Relaxed structures from a DFT study of an O vacancy near the interface of amorphous HfO2 on amorphous InGaZnO4

They can include metastable forms and reference structures, such as a clean host or a free molecule. Learned potentials proposed many of the starting structures, and made any amorphous part.

A reaction's end (Ga20H2Hf40In20O159Zn20, charge +2), relaxed in HSE06:
261
Lattice="11 0 0 0 11 0 0 0 26.3517" pbc="T T T"
O 6.048 8.389 0.105
In 1.777 9.382 0.178
O 5.265 0.07 0.418
O 4.372 5.763 0.444
Ga 0.93 4.372 0.742
O 3.46 8.317 0.696
In 9.487 2.301 0.884
O 0.455 7.863 0.888
Zn 5.235 2.028 1.021
O 10.393 5.519 0.961
O 7.629 9.8 1.547
Zn 6.941 7.441 1.575
O 8.884 7.441 1.722
O 7.178 5.404 1.766
In 4.873 9.588 1.821
In 9.703 9.735 1.842
O 0.778 10.264 1.836
In 1.867 1.073 1.903
O 0.789 2.89 2
O 1.866 5.393 2.029
Zn 7.302 0.627 2.076
O 3.667 2.165 2.207
In 3.647 6.625 2.236
O 6.68 2.44 2.313
Ga 8.986 5.517 2.295
Ga 0.676 6.82 2.407
O 9.31 0.878 2.591
O 9.251 3.681 2.707
O 5.388 7.771 2.783
O 3.238 10.484 2.784
Zn 2.95 3.778 2.925
Zn 6.182 4.177 2.981
O 1.975 7.854 3.144
O 5.86 10.884 3.388
O 4.493 4.896 3.476
O 10.407 6.073 3.591
Ga 1.716 9.649 3.553
Zn 4.235 0.952 3.72
In 0.12 3.907 3.8
Zn 8.186 2.475 3.911
O 10.177 9.304 3.868
O 1.231 0.599 4.075
O 7.75 6.074 4.497
In 10.212 0.386 4.599
O 1.984 4.062 4.605
In 9.172 7.657 4.656
In 5.811 7.27 4.766
Ga 6.859 10.429 4.833
O 3.704 6.889 4.912
O 6.767 3.365 4.991
O 7.324 8.702 4.954
O 8.189 0.734 5.205
O 10.234 2.661 5.188
O 3.746 1.723 5.401
O 2.11 9.478 5.41
In 3.648 4.9 5.535
Ga 7.301 4.889 5.866
In 2.033 0.627 6.095
Zn 5.425 2.204 6.083
Ga 3.031 8.059 6.112
O 5.997 0.122 6.315
O 5.69 5.703 6.265
O 10.976 10.739 6.483
O 9.955 7.532 6.556
O 4.79 8.506 6.689
Zn 0.436 8.811 6.842
Ga 10.653 3.058 6.947
Ga 7.743 0.994 7.092
O 0.097 4.77 7.433
O 8.351 4.908 7.381
O 1.865 7.443 7.367
O 3.345 4.54 7.541
Ga 4.895 10.174 7.462
O 1.007 1.917 7.599
Ga 9.785 6.086 7.634
O 6.49 2.282 7.684
Zn 5.555 6.996 7.741
O 3.146 10.711 7.702
O 9.206 2.179 7.763
O 8.464 10.592 8.036
Zn 1.778 5.618 8.082
In 10.391 0.389 8.432
O 7.189 7.306 8.701
O 0.602 9.538 8.844
In 7.802 3.473 8.928
O 5.767 10.438 9.023
Zn 2.026 2.256 9.173
Ga 4.218 4.541 9.255
O 4.511 6.448 9.259
In 7.559 9.219 9.267
Ga 2.388 10.005 9.265
O 10.251 6.665 9.363
Zn 5.494 1.4 9.466
O 3.931 2.694 9.546
O 6.109 4.493 9.995
O 3.643 8.912 10.017
O 2.401 5.4 10.094
Ga 10.893 8.335 10.082
O 2.144 0.471 10.286
O 7.176 1.965 10.281
O 10.08 0.898 10.394
In 6.321 6.616 10.549
Ga 3.155 7.142 10.544
O 8.996 3.967 10.616
O 9.267 9.025 10.599
Ga 9.607 5.692 10.808
O 1.34 2.751 10.948
O 1.393 7.906 11.069
O 6.482 8.795 11.088
Ga 4.907 9.841 11.133
O 5.019 0.669 11.305
In 8.319 0.686 11.384
Zn 0.629 0.592 11.556
In 3.368 1.845 11.583
Ga 1.694 4.41 11.612
O 8.153 6.436 11.624
Zn 6.779 3.368 11.698
O 10.992 5.203 11.907
O 4.54 6.736 11.868
O 3.463 3.919 12.153
In 9.861 3.236 12.471
In 8.565 8.452 12.535
O 0.283 9.948 12.585
O 4.233 9.414 12.81
O 7.919 2.175 12.906
Ga 4.444 5.227 12.881
Ga 1.036 8.317 12.955
O 8.101 10.515 13.029
O 10.749 1.547 13.194
O 6.165 4.529 13.157
O 2.627 1.017 13.333
O 10.37 7.475 13.333
O 1.995 6.699 13.442
Zn 5.522 8.265 13.518
O 1.129 3.898 13.598
Zn 7.739 5.806 13.713
O 7.226 7.645 13.846
O 9.365 4.6 13.987
Zn 10.243 10.709 13.963
Hf 0.209 5.722 14.106
Zn 3.235 10.316 14.147
Hf 1.389 2.104 14.457
Hf 7.412 0.973 14.64
O 4.235 5.511 14.71
O 1.831 8.847 14.756
O 5.636 2.254 15.079
Hf 2.97 7.132 15.262
O 4.707 8.192 15.349
Hf 5.65 4.236 15.381
O 8.942 10.887 15.419
O 0.635 0.29 15.548
O 8.421 2.353 15.749
O 7.319 5.204 15.682
O 6.067 10.828 15.732
O 2.842 2.593 15.848
O 1.613 5.67 15.798
O 10.168 6.012 15.893
O 0.084 2.759 15.958
O 3.324 10.717 16.071
Hf 9.153 4.269 16.177
Hf 4.478 1.258 16.506
Hf 9.982 1.133 16.615
Hf 1.314 9.719 16.724
Hf 5.826 9.042 16.777
O 7.501 8.051 16.963
O 2.387 7.84 17.143
O 10.783 8.264 17.139
O 5.367 4.284 17.326
Hf 0.548 6.398 17.393
Hf 1.713 3.31 17.466
O 10.83 4.321 17.65
O 5.068 7.408 17.934
O 10.442 10.586 17.884
O 5.813 1.449 18.032
O 8.273 4.619 17.966
Hf 6.725 6.11 18.135
Hf 9.036 8.755 18.17
O 3.438 2.271 18.261
O 9.303 1.954 18.354
O 2.262 10.223 18.39
O 2.068 5.123 18.496
O 5.085 9.902 18.55
O 7.939 10.392 18.602
O 1.006 1.926 18.658
Hf 3.543 8.468 19.015
Hf 5.19 3.202 19.109
O 8.065 7.196 19.226
Hf 9.748 3.775 19.289
O 10.54 6.151 19.289
Hf 6.263 0.255 19.704
Hf 9.633 0.403 19.702
Hf 2.494 0.828 19.692
O 5.812 5.279 19.69
O 1.675 7.739 19.688
O 9.988 8.907 20.041
O 6.806 2.467 20.144
Hf 1.335 5.743 20.278
O 4.5 1.227 20.367
O 0.377 4.017 20.644
O 8.616 4.79 20.579
O 0.461 0.136 20.669
O 4.226 7.578 20.707
O 2.87 9.87 20.706
O 9.613 2.211 20.833
O 4.182 3.792 20.77
Hf 9.213 6.734 20.897
O 8.055 0.092 20.974
Hf 0.85 9.071 21.038
O 2.226 2.007 21.392
Hf 4.682 5.672 21.54
O 5.829 9.941 21.482
Hf 7.502 3.515 21.709
O 0.147 6.984 21.714
Hf 0.346 2.342 21.881
O 2.527 5.759 21.887
O 7.931 7.965 21.913
Hf 4.104 2.314 22.284
O 6.527 5.223 22.262
Hf 4.057 9.174 22.328
Hf 7.539 9.867 22.472
O 2.045 8.483 22.717
O 10.353 9.397 22.822
O 3.939 0.203 22.868
O 6.151 2.376 22.857
O 8.973 5.783 22.881
H 10.11 8.482 22.994
O 5.132 7.446 23.144
O 4.191 4.282 23.175
O 8.636 3.053 23.33
Hf 1.532 6.682 23.356
O 0.519 0.968 23.502
O 0.428 3.587 23.483
Hf 7.227 6.725 23.561
O 8.53 0.257 23.87
O 7.396 8.731 24.236
O 3.271 2.169 24.265
Hf 9.669 4.52 24.394
O 6.155 0.205 24.458
Hf 10.297 10.71 24.527
Hf 7.278 2.016 24.593
O 3.916 9.29 24.565
O 2.975 6.287 24.654
O 10.99 6.322 24.68
Hf 4.127 0.271 24.867
O 5.859 5.795 24.894
Hf 1.266 2.182 25.016
H 0.933 9.369 24.953
Hf 4.072 4.36 25.139
O 8.399 6.142 25.295
Hf 4.545 7.411 25.359
O 5.586 2.994 25.694
O 8.289 3.525 25.745
Hf 7.209 10.023 25.845
O 10.799 3.436 25.888
O 9.428 9.315 25.919
O 10.82 0.948 26.015
O 2.315 3.756 26.01
O 2.431 0.55 26.146
Hf 9.874 7.234 26.17
O 7.925 0.989 26.345
Zn 6.913 4.849 26.271

A reaction's end (Ga20H2Hf40In20O159Zn20, charge +2), relaxed in HSE06:
261
Lattice="11 0 0 0 11 0 0 0 26.3517" pbc="T T T"
O 7.945 1.007 0.039
O 6.046 8.377 0.003
In 1.728 9.361 0.23
O 4.323 5.779 0.431
O 5.236 0.068 0.471
Ga 0.871 4.365 0.676
O 3.444 8.327 0.673
In 9.552 2.26 0.872
O 10.3 5.447 0.859
O 0.403 7.841 0.902
Zn 5.188 2.02 1.038
Zn 6.903 7.446 1.516
O 7.603 9.776 1.508
O 8.848 7.421 1.708
O 7.129 5.401 1.761
In 4.85 9.584 1.835
In 9.672 9.761 1.846
O 0.672 2.84 1.913
O 0.768 10.223 1.894
Zn 7.272 0.62 2.039
In 1.823 1.045 2.015
O 1.805 5.364 1.985
O 3.608 2.156 2.228
Ga 8.95 5.483 2.235
In 3.617 6.621 2.217
O 6.594 2.408 2.377
Ga 0.65 6.802 2.41
O 9.287 0.849 2.608
O 9.201 3.656 2.698
O 5.365 7.76 2.756
O 3.223 10.46 2.842
Zn 2.931 3.801 2.894
Zn 6.158 4.181 2.995
O 1.969 7.818 3.129
O 5.851 10.866 3.389
O 4.459 4.911 3.464
O 10.366 6.046 3.544
Ga 1.701 9.605 3.583
Zn 4.248 0.953 3.734
In 0.072 3.883 3.768
Zn 8.124 2.453 3.895
O 10.145 9.285 3.87
O 1.201 0.599 4.1
O 7.711 6.066 4.498
In 10.177 0.374 4.614
O 1.944 4.066 4.558
In 9.133 7.637 4.639
In 5.781 7.256 4.749
Ga 6.837 10.42 4.843
O 3.674 6.889 4.925
O 6.732 3.364 5
O 7.29 8.69 4.954
O 8.159 0.733 5.211
O 10.22 2.651 5.184
O 3.72 1.728 5.404
O 2.06 9.447 5.43
In 3.605 4.893 5.527
Ga 7.271 4.886 5.873
In 2.01 0.627 6.109
Zn 5.397 2.209 6.096
Ga 3.013 8.048 6.145
O 5.97 0.124 6.316
O 5.657 5.697 6.261
O 9.942 7.518 6.531
O 10.952 10.742 6.488
O 4.77 8.507 6.694
Zn 0.409 8.806 6.838
Ga 10.634 3.056 6.94
Ga 7.722 0.997 7.095
O 0.077 4.767 7.428
O 8.331 4.909 7.379
O 1.842 7.438 7.393
O 3.315 4.527 7.531
Ga 4.877 10.173 7.468
O 0.989 1.917 7.602
Ga 9.768 6.084 7.624
O 6.472 2.282 7.69
Zn 5.549 6.995 7.732
O 3.125 10.702 7.699
O 9.187 2.18 7.76
O 8.448 10.594 8.035
Zn 1.754 5.61 8.094
In 10.372 0.395 8.439
O 7.18 7.306 8.695
O 0.584 9.547 8.837
In 7.789 3.475 8.93
O 5.757 10.441 9.021
Zn 2.017 2.256 9.17
Ga 4.205 4.541 9.246
O 4.497 6.446 9.241
In 7.547 9.218 9.265
Ga 2.371 9.999 9.27
O 10.238 6.669 9.351
Zn 5.485 1.4 9.465
O 3.921 2.694 9.538
O 6.097 4.495 9.988
O 3.639 8.915 10.014
O 2.393 5.395 10.087
Ga 10.88 8.337 10.07
O 2.138 0.472 10.283
O 7.163 1.97 10.286
O 10.062 0.913 10.4
In 6.311 6.615 10.543
Ga 3.148 7.141 10.532
O 8.997 3.969 10.604
O 9.258 9.033 10.592
Ga 9.602 5.695 10.799
O 1.334 2.749 10.948
O 1.388 7.919 11.043
O 6.476 8.795 11.084
Ga 4.901 9.838 11.135
O 5.014 0.667 11.303
In 8.299 0.682 11.387
Zn 0.622 0.614 11.551
In 3.366 1.847 11.578
Ga 1.696 4.408 11.61
O 8.149 6.438 11.615
Zn 6.76 3.364 11.702
O 4.534 6.736 11.848
O 10.995 5.207 11.891
O 3.47 3.922 12.141
In 9.855 3.23 12.453
In 8.565 8.458 12.531
O 0.29 9.963 12.571
O 4.239 9.415 12.818
O 7.917 2.176 12.906
Ga 4.438 5.238 12.876
Ga 1.048 8.337 12.935
O 8.078 10.514 13.03
O 10.762 1.562 13.202
O 6.157 4.531 13.151
O 2.639 1.033 13.338
O 10.378 7.492 13.305
O 2.009 6.731 13.41
Zn 5.542 8.293 13.54
O 1.151 3.916 13.588
Zn 7.736 5.801 13.695
O 7.237 7.644 13.845
O 9.373 4.599 13.964
Zn 10.278 10.713 13.972
Hf 0.214 5.741 14.072
Zn 3.247 10.337 14.151
Hf 1.405 2.127 14.458
Hf 7.421 0.973 14.643
O 4.237 5.534 14.704
O 1.838 8.874 14.751
O 5.641 2.262 15.096
Hf 2.979 7.17 15.246
Hf 5.641 4.245 15.385
O 4.725 8.218 15.363
O 8.961 10.889 15.409
O 0.654 0.298 15.544
O 8.437 2.351 15.747
O 7.323 5.196 15.659
O 1.605 5.72 15.739
O 6.086 10.841 15.752
O 2.856 2.607 15.865
O 10.151 6.026 15.852
O 0.1 2.756 15.959
O 3.339 10.739 16.074
Hf 9.154 4.272 16.152
Hf 4.5 1.268 16.538
Hf 9.999 1.131 16.606
Hf 1.347 9.745 16.741
Hf 5.854 9.054 16.801
O 7.525 8.053 16.975
O 2.397 7.87 17.138
O 10.789 8.292 17.117
O 5.388 4.291 17.332
Hf 0.529 6.415 17.327
Hf 1.737 3.304 17.485
O 10.845 4.338 17.619
O 8.287 4.622 17.949
O 5.084 7.423 17.935
O 10.496 10.599 17.886
O 5.853 1.46 18.058
Hf 6.741 6.127 18.139
Hf 9.056 8.748 18.193
O 3.465 2.285 18.288
O 9.325 1.962 18.353
O 2.102 5.171 18.41
O 2.344 10.254 18.399
O 5.137 9.912 18.578
O 7.985 10.393 18.611
O 1.022 1.915 18.671
Hf 3.564 8.514 19.021
Hf 5.232 3.201 19.117
O 10.561 6.226 19.226
O 8.09 7.183 19.228
Hf 9.775 3.778 19.251
Hf 6.349 0.276 19.739
Hf 9.752 0.449 19.701
O 5.822 5.296 19.69
O 1.687 7.83 19.717
Hf 2.497 0.807 19.752
O 9.966 8.9 20.095
O 6.848 2.479 20.185
Hf 1.394 5.844 20.174
O 4.527 1.199 20.403
O 0.449 4.098 20.504
O 0.571 0.052 20.595
O 8.658 4.767 20.572
O 4.304 7.612 20.693
O 9.779 2.25 20.845
O 4.252 3.757 20.789
O 2.923 9.845 20.788
O 8.166 0.186 20.95
Hf 9.258 6.688 20.904
Hf 0.768 9.072 21.132
O 2.214 2.047 21.459
Hf 4.701 5.667 21.519
O 6.05 9.923 21.512
O 0.184 6.911 21.703
Hf 7.548 3.529 21.758
O 2.598 5.754 21.757
O 7.915 7.844 21.862
Hf 0.406 2.664 21.95
Hf 4.297 9.193 22.238
Hf 4.15 2.282 22.297
O 6.523 5.193 22.282
Hf 7.966 9.771 22.373
O 10.256 9.611 22.744
O 1.98 8.338 22.839
O 4.04 0.197 22.864
O 6.194 2.418 22.91
O 8.943 5.746 22.892
O 5.143 7.406 23.13
O 4.139 4.241 23.185
O 0.492 4.229 23.279
Hf 1.386 6.191 23.341
O 8.727 3.052 23.359
Hf 7.201 6.737 23.549
O 0.456 1.283 23.583
H 2 8.856 23.654
O 8.49 0.264 23.933
O 7.414 8.786 24.136
O 3.304 2.092 24.318
Hf 10.305 10.732 24.419
Hf 9.627 4.607 24.466
O 3.893 9.258 24.491
O 6.134 0.309 24.581
Hf 7.311 2.038 24.631
O 2.914 6.225 24.619
O 10.936 6.367 24.763
Hf 4.161 0.221 24.881
O 5.814 5.775 24.887
H 0.978 9.437 24.947
Hf 4.074 4.347 25.145
Hf 1.398 2.019 25.227
O 8.335 6.182 25.293
Hf 4.492 7.389 25.324
O 10.857 3.368 25.729
O 5.601 3.043 25.761
O 8.298 3.546 25.792
Hf 7.236 10.033 25.795
O 9.428 9.356 25.89
O 10.882 0.838 26.097
O 2.336 3.718 26.055
O 2.471 0.49 26.221
Hf 9.801 7.296 26.164
Zn 6.849 4.815 26.282
